Relaxed structures from a DFT study of an O vacancy in amorphous In2O3

They can include metastable forms and reference structures, such as a clean host or a free molecule. Learned potentials proposed many of the starting structures, and made any amorphous part.

A periodic cell (In72O107, charge +2), relaxed in HSE06:
179
Lattice="13.4625 0 0 0 13.4625 0 0 0 13.4625" pbc="T T T"
O 11.847 6.723 0.243
O 7.274 7.204 0.349
O 12.379 9.562 0.31
In 5.09 3.283 0.354
O 0.796 4.713 0.398
O 9.498 4.781 0.381
In 4.952 10.405 0.601
In 7.042 13.417 0.585
O 1.155 7.563 0.679
In 12.472 0.102 0.813
O 5.358 1.153 0.791
In 5.289 6.881 0.795
O 2.814 10.644 0.825
O 11.104 1.771 1.04
O 8.361 1.57 1.119
In 8.544 10.426 1.114
O 0.245 11.898 1.175
In 10.921 8.234 1.312
O 6.728 4.054 1.418
O 2.95 0.161 1.628
In 8.076 5.755 1.611
O 3.31 3.29 1.733
In 13.231 6.131 1.703
O 3.431 6.527 1.694
O 0.352 2.084 1.782
O 5.787 12.015 1.773
O 8.447 12.341 1.808
In 2.667 8.58 1.861
In 9.778 0.399 2.247
O 4.702 9.22 2.44
In 12.755 10.252 2.369
In 2.014 11.834 2.434
O 9.676 7.088 2.615
O 10.512 10.051 2.572
In 11.967 2.69 2.706
In 7.86 2.842 2.732
In 4.731 0.18 2.787
O 6.266 6.406 2.776
O 12.59 7.989 2.835
O 11.577 13.018 2.809
In 2.101 1.828 2.907
O 7.687 9.733 2.909
O 1.258 9.855 2.942
In 3.024 4.917 2.967
O 12.044 4.726 3.208
O 1.129 5.881 3.207
O 9.801 2.094 3.5
O 8.425 4.785 3.523
In 6.211 8.284 3.581
In 7 11.664 3.681
O 1.299 13.421 3.686
O 3.606 11.791 3.84
O 6.464 0.219 3.868
In 9.314 8.677 3.95
O 6.348 2.955 4.083
O 2.739 8.113 4.139
In 10.252 5.42 4.198
In 0.661 7.986 4.306
O 3.633 1.267 4.361
O 1.938 3.481 4.352
O 12.777 11.197 4.445
In 6.401 4.992 4.493
In 10.679 11.477 4.469
O 12.466 1.981 4.576
O 4.283 5.138 4.577
In 12.948 13.406 4.623
In 3.859 9.847 4.717
O 8.763 12.208 4.692
In 0.284 4.73 4.754
O 7.756 7.85 5.005
O 5.85 10.667 5.204
In 2.782 13.016 5.311
O 5.08 8.092 5.374
In 6.482 1.511 5.524
O 10.229 9.697 5.456
In 10.576 1.88 5.588
O 11.028 6.64 5.622
O 1.209 6.425 5.735
In 3.467 6.716 5.713
O 11.159 13.13 5.83
O 10.191 3.98 5.887
In 3.22 3.065 5.969
O 13.235 8.791 6.104
O 8.54 1.594 6.244
O 2.437 10.398 6.217
O 0.91 12.874 6.323
In 0.336 10.8 6.373
O 12.983 4.203 6.514
O 6.885 4.478 6.521
In 6.78 8.83 6.565
In 11.192 8.419 6.714
In 8.594 12.87 6.661
O 4.941 2.233 6.8
O 6.564 13.357 6.967
O 3.824 12.869 7.147
O 3.806 4.84 7.152
O 1.862 2.064 7.256
In 8.637 3.707 7.283
In 11.383 5.218 7.309
In 5.676 11.506 7.278
O 7.668 10.668 7.394
O 11.472 1.715 7.566
In 0.718 7.3 7.587
O 2.967 7.555 7.564
In 13.379 2.595 7.766
O 5.032 9.631 7.817
In 5.513 3.924 8.072
O 12.137 7.047 8.129
O 12.666 11.295 8.122
In 11.631 13.148 8.109
In 1.934 0.016 8.162
O 6.978 7.64 8.225
In 2.954 9.665 8.162
O 9.569 5.41 8.289
O 9.672 12.431 8.314
In 5.087 0.663 8.409
O 10.111 8.852 8.495
O 1.148 5.609 8.79
O 1.081 8.96 8.783
In 3.139 5.881 8.886
O 0.162 0.68 9.014
In 9.024 10.53 9.03
O 8.934 2.736 9.068
O 2.062 11.535 9.136
O 12.311 3.837 9.155
O 5.97 2.21 9.292
In 8.15 6.414 9.382
O 6.868 4.755 9.542
O 5.498 12.246 9.526
In 5.722 8.554 9.617
O 3.321 0.775 9.669
In 0.181 10.435 9.85
In 10.771 2.625 9.946
O 4.062 4.25 9.877
In 11.18 7.719 9.882
O 4.271 7.018 10.221
O 11.262 0.583 10.309
O 4.02 9.779 10.3
In 0.167 4.953 10.443
O 7.383 9.774 10.396
In 3.613 11.922 10.509
In 3.087 2.608 10.598
In 7.452 2.777 10.552
O 9.81 11.226 10.886
In 13.263 0.268 10.971
O 6.776 7.127 10.977
O 12.18 9.165 10.967
In 5.511 5.357 11.138
O 12.332 6.394 11.128
O 9.53 7.004 11.053
O 1.216 3.343 11.19
In 6.598 11.449 11.32
In 3.075 8.326 11.466
O 13.101 11.712 11.455
In 9.699 13.227 11.525
O 9.015 1.789 11.607
O 1.671 6.701 11.57
O 1.352 9.517 11.718
O 11.003 3.677 11.776
O 2.269 12.736 11.942
O 6.204 3.532 12.013
In 7.939 8.372 12.174
O 7.708 12.908 12.18
In 10.68 5.64 12.305
In 11.266 10.629 12.282
In 13.409 7.966 12.39
O 4.842 11.983 12.396
O 3.252 2.216 12.643
O 0.069 1.068 12.77
In 1.24 11.191 12.905
O 4.426 5.338 12.991
In 3.703 0.224 13.161
O 6.927 10.123 13.183
O 10.886 12.569 13.189
In 1.156 2.758 13.306
In 9.713 2.792 13.268
O 4.203 8.445 13.259
O 9.621 9.197 13.299
In 2.391 5.912 13.355

A periodic cell (In72O107, charge +2), relaxed in r2SCAN:
179
Lattice="13.4625 0 0 0 13.4625 0 0 0 13.4625" pbc="T T T"
O 4.199 8.294 0.022
O 10.957 12.454 0.03
In 5.458 3.196 0.061
O 11.803 6.972 0.052
In 0.788 3.029 0.167
O 7.364 6.996 0.33
O 12.602 4.364 0.393
O 10.838 1.701 0.497
O 1.17 7.119 0.498
O 12.502 9.807 0.515
In 6.867 13.267 0.582
In 12.577 0.366 0.708
O 9.717 4.484 0.715
In 4.988 10.358 0.791
O 2.741 10.52 0.923
O 5.364 1.254 1.019
O 8.135 1.513 1.01
In 5.398 6.728 0.983
In 8.521 10.569 0.979
O 0.343 12.092 1.212
In 11.029 8.374 1.323
O 6.726 4.116 1.443
O 2.457 3.422 1.492
In 13.004 6.062 1.628
In 2.671 8.361 1.604
O 2.906 0.266 1.659
In 8.203 5.716 1.708
O 3.416 6.279 1.671
In 11.329 3.238 1.807
In 9.812 0.355 1.857
O 13.392 2.046 1.883
O 5.718 11.981 1.96
O 8.373 12.359 2.02
In 12.157 11.093 2.217
In 2.041 11.914 2.393
O 4.605 9.119 2.538
O 10.311 10.051 2.489
O 9.691 7.049 2.603
O 11.645 13.145 2.65
In 7.767 2.74 2.703
O 12.471 7.754 2.767
O 7.577 9.702 2.837
In 4.721 0.238 2.895
In 1.862 1.768 2.871
O 6.282 6.489 2.928
In 2.77 4.849 3.05
O 9.791 2.102 3.171
O 11.74 4.706 3.213
O 0.837 5.657 3.231
O 1.833 9.089 3.363
O 8.364 4.702 3.622
In 7.094 11.657 3.72
O 1.208 13.384 3.737
In 9.178 8.698 3.771
O 3.528 11.856 3.819
In 6.117 8.389 3.894
O 6.45 0.172 4.006
O 6.188 2.886 3.985
In 0.488 7.676 4.2
O 1.799 3.331 4.33
In 10.132 5.56 4.304
O 12.579 11.238 4.332
O 3.539 1.269 4.385
In 6.293 4.93 4.431
In 3.623 9.81 4.439
In 12.805 0.048 4.543
In 13.312 4.083 4.533
O 12.471 2.113 4.684
O 4.122 4.87 4.655
O 5.79 10.496 5.022
O 8.729 12.038 5.033
O 7.758 7.754 5.065
O 4.463 8.005 5.144
In 10.451 1.99 5.218
In 10.654 11.339 5.26
In 2.671 13.002 5.371
In 6.363 1.542 5.548
O 9.879 9.406 5.591
O 1.483 6.577 5.68
O 11.005 6.672 5.757
O 11.048 13.413 5.802
In 3.189 2.99 5.898
O 10.242 3.974 5.885
O 13.19 8.645 5.895
O 2.394 10.432 6.028
O 8.476 1.696 6.074
In 3.517 6.468 6.06
In 0.284 10.636 6.258
O 0.76 12.735 6.383
O 6.748 4.392 6.466
O 13.175 4.377 6.54
In 11.328 8.515 6.814
In 8.577 13.136 6.815
O 4.866 2.189 6.857
In 8.133 8.726 6.852
In 5.788 11.281 6.985
O 6.507 13.284 6.996
O 1.835 1.838 7.131
O 11.795 10.957 7.088
In 8.582 3.768 7.187
O 3.795 12.739 7.151
In 11.446 5.236 7.347
O 3.677 4.824 7.365
In 0.747 7.276 7.534
O 7.771 10.654 7.555
In 0.094 2.767 7.841
O 2.865 7.614 7.862
In 2.899 9.737 7.939
In 11.734 12.995 7.921
O 11.828 1.599 7.982
In 5.406 3.909 8.12
O 4.944 9.785 8.088
O 9.546 5.39 8.192
O 12.207 7.108 8.195
O 7.173 7.594 8.237
In 1.904 13.325 8.201
O 0.725 9.442 8.262
O 9.72 12.596 8.404
In 5.07 0.521 8.457
O 9.979 8.782 8.498
O 8.928 2.508 8.805
O 1.143 5.559 8.825
O 12.153 4.027 9.091
O 0.044 12.774 9.125
In 9.179 10.663 9.182
In 3.064 6.013 9.303
O 2.361 11.323 9.276
O 5.753 2.201 9.374
O 6.914 4.693 9.457
In 8.302 6.339 9.489
In 5.969 8.672 9.579
O 3.248 0.646 9.665
In 10.788 2.542 9.731
O 5.71 12.404 9.825
O 0.885 2.437 9.959
In 11.257 7.657 9.968
In 0.421 10.571 9.986
O 4.075 4.319 10.07
O 4.537 7.175 10.23
In 7.496 2.643 10.301
In 0.234 4.625 10.412
O 7.683 9.759 10.491
In 2.966 2.584 10.565
In 3.83 11.965 10.614
O 11.374 0.849 10.802
O 10.251 11.351 10.816
In 13.402 0.457 10.893
O 6.967 7.101 10.976
O 12.378 9.104 10.972
O 4.738 9.993 10.988
In 5.74 5.385 11.128
O 12.529 6.206 11.124
O 9.689 6.919 11.13
O 10.188 3.76 11.435
O 2.087 6.811 11.386
In 3.425 8.47 11.546
In 6.617 11.274 11.499
O 8.545 1.343 11.56
O 13.194 11.76 11.623
O 1.537 9.498 11.685
In 9.836 13.196 11.748
O 1.591 4.133 12.037
O 6.963 3.654 12.086
O 2.475 12.613 12.064
In 0.167 7.765 12.185
In 8.102 8.268 12.251
In 11.422 10.586 12.334
O 3.918 2.229 12.362
In 10.927 5.41 12.426
O 8.113 12.221 12.697
O 0.44 1.161 12.75
O 5.182 12.27 12.79
In 9.005 2.843 12.964
O 4.702 5.237 12.973
In 1.247 11.16 12.974
In 2.615 5.656 13.108
In 3.737 0.365 13.21
O 9.706 9.29 13.248
O 6.836 9.871 13.287

A periodic cell (In72O107, charge +2), relaxed in HSE06:
179
Lattice="13.4625 0 0 0 13.4625 0 0 0 13.4625" pbc="T T T"
In 5.48 3.187 0.04
O 4.203 8.276 0.039
O 11.795 6.964 0.066
In 0.774 3.025 0.166
O 12.61 4.368 0.427
O 7.349 7.005 0.363
O 10.831 1.71 0.513
O 1.169 7.122 0.496
O 12.444 9.822 0.535
In 6.869 13.257 0.596
In 12.565 0.36 0.689
O 9.704 4.48 0.714
In 4.989 10.363 0.822
O 2.737 10.514 0.931
O 5.377 1.253 1.02
O 8.13 1.52 0.998
In 5.392 6.691 0.998
In 8.513 10.555 0.999
O 0.336 12.079 1.189
In 11.024 8.365 1.329
O 6.708 4.133 1.435
O 2.424 3.397 1.509
O 2.922 0.267 1.649
In 13.021 6.069 1.626
In 2.681 8.344 1.6
In 8.209 5.722 1.707
O 3.404 6.247 1.661
In 11.329 3.246 1.8
In 9.8 0.371 1.851
O 13.386 2.02 1.858
O 5.727 11.985 1.983
O 8.382 12.359 2.014
In 12.13 11.101 2.215
In 2.033 11.938 2.362
O 4.605 9.118 2.545
O 10.301 10.034 2.487
O 9.68 7.055 2.626
O 11.628 13.14 2.616
In 7.773 2.768 2.67
O 12.472 7.734 2.767
In 4.719 0.231 2.894
In 1.843 1.751 2.855
O 7.573 9.711 2.853
In 2.741 4.83 3.045
O 6.249 6.481 2.957
O 9.763 2.095 3.168
O 11.726 4.678 3.23
O 0.821 5.639 3.249
O 1.85 9.009 3.365
O 8.357 4.714 3.607
In 7.097 11.657 3.731
O 1.187 13.377 3.715
In 9.173 8.71 3.779
O 3.487 11.826 3.802
In 6.108 8.389 3.905
O 6.222 2.864 3.979
O 6.399 0.136 4.057
In 0.473 7.661 4.212
O 1.777 3.305 4.323
In 10.13 5.544 4.3
O 12.547 11.255 4.321
O 3.508 1.238 4.364
In 6.269 4.899 4.419
In 3.599 9.791 4.425
In 12.784 0.045 4.513
In 13.295 4.051 4.536
O 12.438 2.099 4.649
O 4.091 4.845 4.653
O 5.778 10.501 5.015
O 7.752 7.804 5.074
O 4.455 8.009 5.147
O 8.726 12.022 5.057
In 10.428 1.986 5.2
In 10.654 11.344 5.298
In 2.661 12.966 5.352
In 6.38 1.537 5.555
O 9.902 9.4 5.594
O 1.469 6.6 5.708
O 10.994 6.644 5.759
O 11.047 13.428 5.793
In 3.18 2.928 5.852
O 10.228 3.957 5.882
O 13.176 8.666 5.888
In 3.501 6.476 6.047
O 2.383 10.421 6.019
O 8.472 1.675 6.095
In 0.278 10.646 6.265
O 6.768 4.381 6.447
O 0.78 12.732 6.368
O 13.15 4.348 6.536
O 4.864 2.205 6.817
In 11.329 8.475 6.797
In 8.568 13.129 6.825
In 8.157 8.723 6.864
In 5.816 11.259 6.962
O 6.503 13.259 7.019
O 1.827 1.867 7.136
O 11.816 11.005 7.089
O 3.77 12.767 7.141
In 8.591 3.783 7.192
O 3.745 4.907 7.394
In 11.445 5.228 7.351
In 0.76 7.303 7.559
O 7.778 10.634 7.566
In 0.095 2.775 7.859
O 2.867 7.646 7.861
In 2.907 9.754 7.923
In 11.736 13.015 7.918
O 11.85 1.601 8.012
In 5.427 3.911 8.091
O 4.945 9.825 8.111
O 9.543 5.416 8.174
O 12.215 7.103 8.193
In 1.908 13.35 8.183
O 7.207 7.623 8.27
O 0.726 9.457 8.263
O 9.727 12.575 8.386
In 5.064 0.508 8.458
O 10.016 8.802 8.492
O 8.954 2.568 8.823
O 1.172 5.607 8.85
O 12.166 4.038 9.099
O 0.062 12.812 9.117
In 9.18 10.653 9.191
O 5.811 2.197 9.291
In 3.113 6.017 9.264
O 2.363 11.321 9.269
O 6.908 4.705 9.455
In 8.307 6.335 9.5
O 3.248 0.67 9.645
In 5.973 8.684 9.582
In 10.804 2.555 9.746
O 5.69 12.44 9.882
O 0.904 2.484 9.964
In 11.276 7.663 9.967
In 0.447 10.561 9.992
O 4.076 4.312 10.077
O 4.55 7.186 10.229
In 7.499 2.644 10.29
In 0.26 4.645 10.405
O 7.663 9.774 10.503
In 2.97 2.588 10.567
In 3.82 11.95 10.601
O 11.362 0.842 10.788
O 10.235 11.337 10.827
In 13.377 0.455 10.883
O 6.981 7.09 10.996
O 12.394 9.093 10.986
O 4.731 9.995 10.996
In 5.738 5.384 11.119
O 12.552 6.21 11.133
O 9.711 6.914 11.104
O 2.11 6.829 11.408
O 8.578 1.364 11.535
O 10.24 3.76 11.462
In 6.602 11.28 11.521
In 3.444 8.467 11.563
O 13.214 11.744 11.605
O 1.554 9.503 11.692
In 9.823 13.19 11.732
O 6.967 3.64 12.07
O 1.575 4.154 12.068
O 2.509 12.609 12.07
In 0.196 7.756 12.174
In 8.075 8.273 12.273
In 11.428 10.591 12.33
O 3.938 2.214 12.351
In 10.94 5.426 12.421
O 0.404 1.17 12.726
O 8.095 12.244 12.686
O 5.19 12.255 12.837
In 9.033 2.837 12.952
O 4.709 5.229 12.964
In 1.273 11.172 12.96
In 2.625 5.662 13.099
In 3.769 0.361 13.208
O 9.675 9.277 13.261
O 6.829 9.883 13.309
O 10.966 12.473 13.446

A periodic cell (In72O107, charge +2), relaxed in r2SCAN:
179
Lattice="13.4625 0 0 0 13.4625 0 0 0 13.4625" pbc="T T T"
O 9.442 4.827 0.238
In 5.051 3.225 0.314
O 11.841 6.657 0.347
O 12.407 9.565 0.292
O 7.251 7.197 0.43
In 6.91 13.226 0.506
In 5.007 10.402 0.615
O 1.084 7.507 0.723
In 12.655 0.167 0.819
O 11.145 1.764 0.816
In 5.259 6.745 0.822
O 2.873 10.635 0.78
O 5.413 1.176 0.925
O 0.805 4.651 0.981
O 8.236 1.442 1.068
In 8.602 10.353 1.157
O 0.325 11.878 1.182
O 6.953 3.902 1.292
In 10.923 8.236 1.276
O 2.979 0.148 1.559
O 3.328 6.397 1.619
In 2.703 8.524 1.645
O 3.388 3.308 1.725
In 8.152 5.776 1.675
In 9.885 0.279 1.763
O 0.158 2.004 1.775
O 8.411 12.282 1.775
In 13.202 6.202 1.882
O 5.763 11.945 1.894
In 12.846 10.224 2.316
In 2.111 11.806 2.403
O 10.489 10.046 2.528
In 11.669 2.653 2.589
O 9.679 7.075 2.638
O 4.665 9.153 2.567
In 2.085 1.822 2.651
In 4.776 0.244 2.801
In 7.917 2.621 2.836
O 6.234 6.285 2.792
O 11.598 13.04 2.805
O 12.537 8.067 2.871
O 1.408 9.729 2.94
In 2.796 4.913 2.961
O 7.723 9.673 2.952
O 11.877 4.691 3.151
O 9.814 1.88 3.43
O 8.44 4.679 3.53
In 6.309 8.21 3.579
O 1.325 13.442 3.599
O 0.916 5.908 3.679
In 6.995 11.622 3.7
O 3.639 11.787 3.846
O 6.493 0.185 3.935
O 6.285 2.852 4.011
In 9.457 8.663 4.049
O 1.823 3.374 4.182
In 0.722 8.002 4.236
O 3.617 1.298 4.295
In 10.2 5.508 4.263
O 12.83 11.142 4.302
In 10.692 11.555 4.295
In 6.362 4.871 4.436
O 2.776 7.854 4.362
In 12.998 0.019 4.543
O 12.483 2.158 4.511
In 13.417 4.184 4.616
O 4.188 4.896 4.561
In 3.875 9.747 4.6
O 8.747 12.101 4.734
O 7.854 7.815 5.026
O 5.852 10.579 5.256
In 2.771 13.05 5.265
O 5.211 8 5.413
O 10.367 9.817 5.458
In 6.484 1.494 5.572
In 10.624 1.832 5.618
O 10.912 6.828 5.655
O 11.237 13.142 5.71
In 3.235 3.003 5.757
In 3.738 6.587 5.78
O 10.332 3.975 5.867
O 13.43 8.507 6.11
O 2.43 10.327 6.066
O 8.579 1.598 6.231
In 0.346 10.689 6.152
O 0.868 12.788 6.247
O 6.859 4.386 6.442
O 13.25 4.615 6.582
In 6.872 8.853 6.566
In 8.541 12.772 6.671
O 4.881 2.222 6.766
In 11.298 8.678 6.867
O 1.805 1.978 7.013
O 6.543 13.337 6.978
O 3.804 12.842 7.096
In 8.669 3.718 7.206
O 3.788 4.874 7.165
In 11.359 5.342 7.299
In 5.598 11.483 7.281
O 2.735 7.402 7.436
O 11.837 1.628 7.46
O 7.644 10.704 7.473
In 0.639 7.254 7.816
O 12.437 10.716 7.758
In 0.059 2.857 7.853
O 4.917 9.617 7.93
In 11.746 12.983 7.872
In 5.474 3.906 8.032
In 2.848 9.575 7.982
In 1.885 0.011 8.114
O 9.459 5.486 8.122
O 12.078 7.144 8.203
O 6.932 7.657 8.227
O 9.781 12.427 8.244
In 5.029 0.671 8.403
O 9.992 8.825 8.579
O 1.115 5.483 8.897
O 9.162 2.755 8.96
O 12.088 4.077 9.041
In 3.111 5.843 8.973
O 1.135 8.902 8.969
O 2.232 11.374 9.045
O 0.052 12.913 9
O 6.16 2.179 9.071
In 9.079 10.601 9.115
In 8.176 6.467 9.361
O 6.872 4.765 9.472
O 5.555 12.267 9.518
O 3.272 0.743 9.584
In 5.78 8.621 9.675
In 0.178 10.616 9.72
O 0.772 2.229 9.824
O 4.06 4.173 9.889
In 11.16 7.806 9.995
In 10.886 2.72 10.112
O 4.282 7.083 10.162
In 7.592 2.792 10.31
O 11.343 0.736 10.429
O 7.525 9.768 10.444
In 3.69 11.889 10.449
In 0.036 4.822 10.536
In 2.746 2.613 10.614
In 13.387 0.418 10.827
O 4.493 9.912 10.844
O 12.241 9.293 10.927
O 9.915 11.401 10.91
O 6.791 7.104 10.995
In 5.555 5.308 11.091
O 9.561 6.887 11.08
O 12.409 6.523 11.175
In 6.647 11.448 11.321
In 3.192 8.381 11.535
O 13.144 11.795 11.518
O 9.222 2.16 11.592
O 1.802 6.8 11.631
In 9.801 13.416 11.633
O 1.466 9.564 11.729
O 11.983 3.808 11.862
O 1.496 3.982 11.864
O 2.425 12.715 11.876
O 6.631 3.553 12.038
O 7.773 13.053 12.07
In 7.964 8.322 12.215
O 3.831 2.196 12.321
In 11.347 10.726 12.281
In 10.837 5.569 12.357
In 0.06 8.031 12.359
O 5.132 12.181 12.634
O 0.28 1.069 12.717
In 1.298 11.262 12.849
O 4.511 5.232 12.945
In 3.766 0.315 13.097
In 8.355 3.126 13.249
In 2.295 5.564 13.226
O 6.977 10.122 13.208
In 0.089 3.057 13.261
O 9.654 9.16 13.258
O 4.237 8.404 13.413
O 10.86 12.621 13.365

A periodic cell (In72O107, charge +2), relaxed in HSE06:
179
Lattice="13.4625 0 0 0 13.4625 0 0 0 13.4625" pbc="T T T"
O 9.407 4.844 0.199
In 5.038 3.23 0.322
O 12.378 9.57 0.289
O 11.796 6.63 0.394
O 7.214 7.171 0.441
In 6.922 13.23 0.507
O 1.067 7.522 0.707
In 5.024 10.415 0.67
In 12.669 0.164 0.801
O 11.173 1.748 0.826
O 2.897 10.644 0.785
O 5.438 1.189 0.943
In 5.238 6.732 0.855
O 0.792 4.665 0.957
O 8.252 1.463 1.056
In 8.59 10.361 1.16
O 0.347 11.873 1.151
O 6.945 3.909 1.288
In 10.913 8.238 1.274
O 3.013 0.152 1.566
O 3.304 6.402 1.632
In 2.692 8.535 1.616
In 9.899 0.286 1.742
O 3.393 3.32 1.748
In 8.151 5.781 1.669
O 8.433 12.297 1.735
O 0.182 2.005 1.752
In 13.209 6.211 1.867
O 5.785 11.95 1.937
In 12.869 10.207 2.293
In 2.122 11.809 2.389
O 10.457 10.04 2.514
In 2.092 1.821 2.645
In 11.693 2.635 2.586
O 4.642 9.138 2.605
O 9.668 7.08 2.654
In 4.794 0.259 2.806
In 7.953 2.648 2.811
O 6.225 6.279 2.821
O 11.598 13.022 2.777
O 12.553 8.074 2.859
O 1.417 9.71 2.922
O 7.674 9.676 2.937
In 2.794 4.919 2.98
O 11.879 4.659 3.162
O 9.825 1.879 3.41
O 8.44 4.686 3.514
In 6.279 8.196 3.61
O 1.322 13.437 3.566
O 0.897 5.899 3.67
In 6.966 11.6 3.742
O 3.607 11.753 3.855
O 6.43 0.129 4.022
O 6.336 2.814 4.004
In 9.394 8.706 3.996
O 1.824 3.375 4.185
In 10.205 5.482 4.248
In 0.71 7.99 4.242
O 3.597 1.289 4.285
O 12.831 11.124 4.271
In 10.696 11.531 4.283
In 6.338 4.827 4.422
O 2.746 7.839 4.429
In 13 0.001 4.503
O 12.488 2.133 4.492
In 13.415 4.169 4.617
O 4.177 4.895 4.583
In 3.844 9.73 4.612
O 8.742 12.032 4.752
O 7.84 7.875 5.037
In 2.771 13.039 5.245
O 5.823 10.568 5.29
O 5.196 7.994 5.443
O 10.412 9.755 5.408
In 6.498 1.488 5.591
In 10.625 1.811 5.594
O 10.953 6.724 5.669
O 11.25 13.123 5.66
In 3.219 2.97 5.756
In 3.731 6.584 5.818
O 10.314 3.938 5.856
O 13.399 8.505 6.113
O 2.403 10.302 6.073
In 0.331 10.684 6.13
O 8.59 1.561 6.222
O 0.884 12.779 6.206
O 6.855 4.358 6.426
O 13.228 4.528 6.586
In 6.852 8.868 6.582
O 4.881 2.234 6.75
In 8.534 12.759 6.672
In 11.243 8.542 6.802
O 1.797 1.969 7.011
O 6.55 13.343 7.019
O 3.807 12.852 7.082
In 8.667 3.717 7.187
O 3.796 4.903 7.2
In 11.361 5.28 7.314
In 5.597 11.495 7.295
O 11.831 1.588 7.415
O 2.719 7.41 7.466
O 7.633 10.706 7.491
In 0.03 2.797 7.85
In 0.629 7.293 7.85
O 12.505 10.829 7.771
In 11.768 12.958 7.815
In 5.465 3.922 8.025
In 2.84 9.577 7.975
O 4.902 9.646 7.971
In 1.898 0.011 8.083
O 9.439 5.495 8.078
O 12.073 7.102 8.199
O 9.805 12.4 8.205
O 6.976 7.704 8.253
In 5.014 0.686 8.404
O 10.067 8.857 8.565
O 1.103 5.543 8.934
O 9.128 2.797 8.964
O 12.053 4.037 9.043
In 3.1 5.865 9.006
O 1.122 8.947 8.962
O 2.224 11.39 9.028
O 0.066 13.031 8.979
O 6.119 2.205 9.076
In 9.1 10.595 9.111
In 8.184 6.454 9.36
O 6.844 4.789 9.471
O 5.532 12.296 9.54
O 3.25 0.782 9.558
In 5.804 8.638 9.687
In 0.173 10.661 9.68
O 0.756 2.32 9.844
O 4.042 4.202 9.916
In 11.195 7.803 9.993
In 10.827 2.738 10.147
O 4.305 7.11 10.165
In 7.556 2.815 10.299
In 3.68 11.878 10.414
O 11.317 0.776 10.465
In 0.014 4.772 10.512
O 7.533 9.798 10.46
In 2.751 2.631 10.624
In 13.355 0.472 10.805
O 12.279 9.291 10.922
O 4.532 9.94 10.874
O 9.967 11.395 10.89
O 9.604 6.855 11.031
O 6.815 7.112 11.002
In 5.547 5.329 11.1
O 12.449 6.52 11.194
In 6.622 11.447 11.34
O 13.192 11.81 11.472
O 9.17 2.168 11.58
In 3.249 8.4 11.571
In 9.799 13.395 11.626
O 1.874 6.831 11.654
O 1.518 9.565 11.764
O 11.966 3.815 11.866
O 1.49 3.998 11.867
O 2.507 12.695 11.891
O 6.609 3.569 12.029
O 7.797 13.018 12.076
O 3.821 2.191 12.337
In 0.111 8.039 12.32
In 7.925 8.329 12.252
In 11.401 10.746 12.254
In 10.846 5.582 12.359
O 0.271 1.078 12.695
O 5.202 12.21 12.717
In 1.333 11.28 12.828
O 4.51 5.239 12.961
In 3.808 0.314 13.111
In 8.325 3.145 13.232
In 2.291 5.565 13.223
O 6.96 10.107 13.233
In 0.097 3.062 13.251
O 9.605 9.122 13.288
O 10.899 12.626 13.327
O 4.256 8.412 13.452
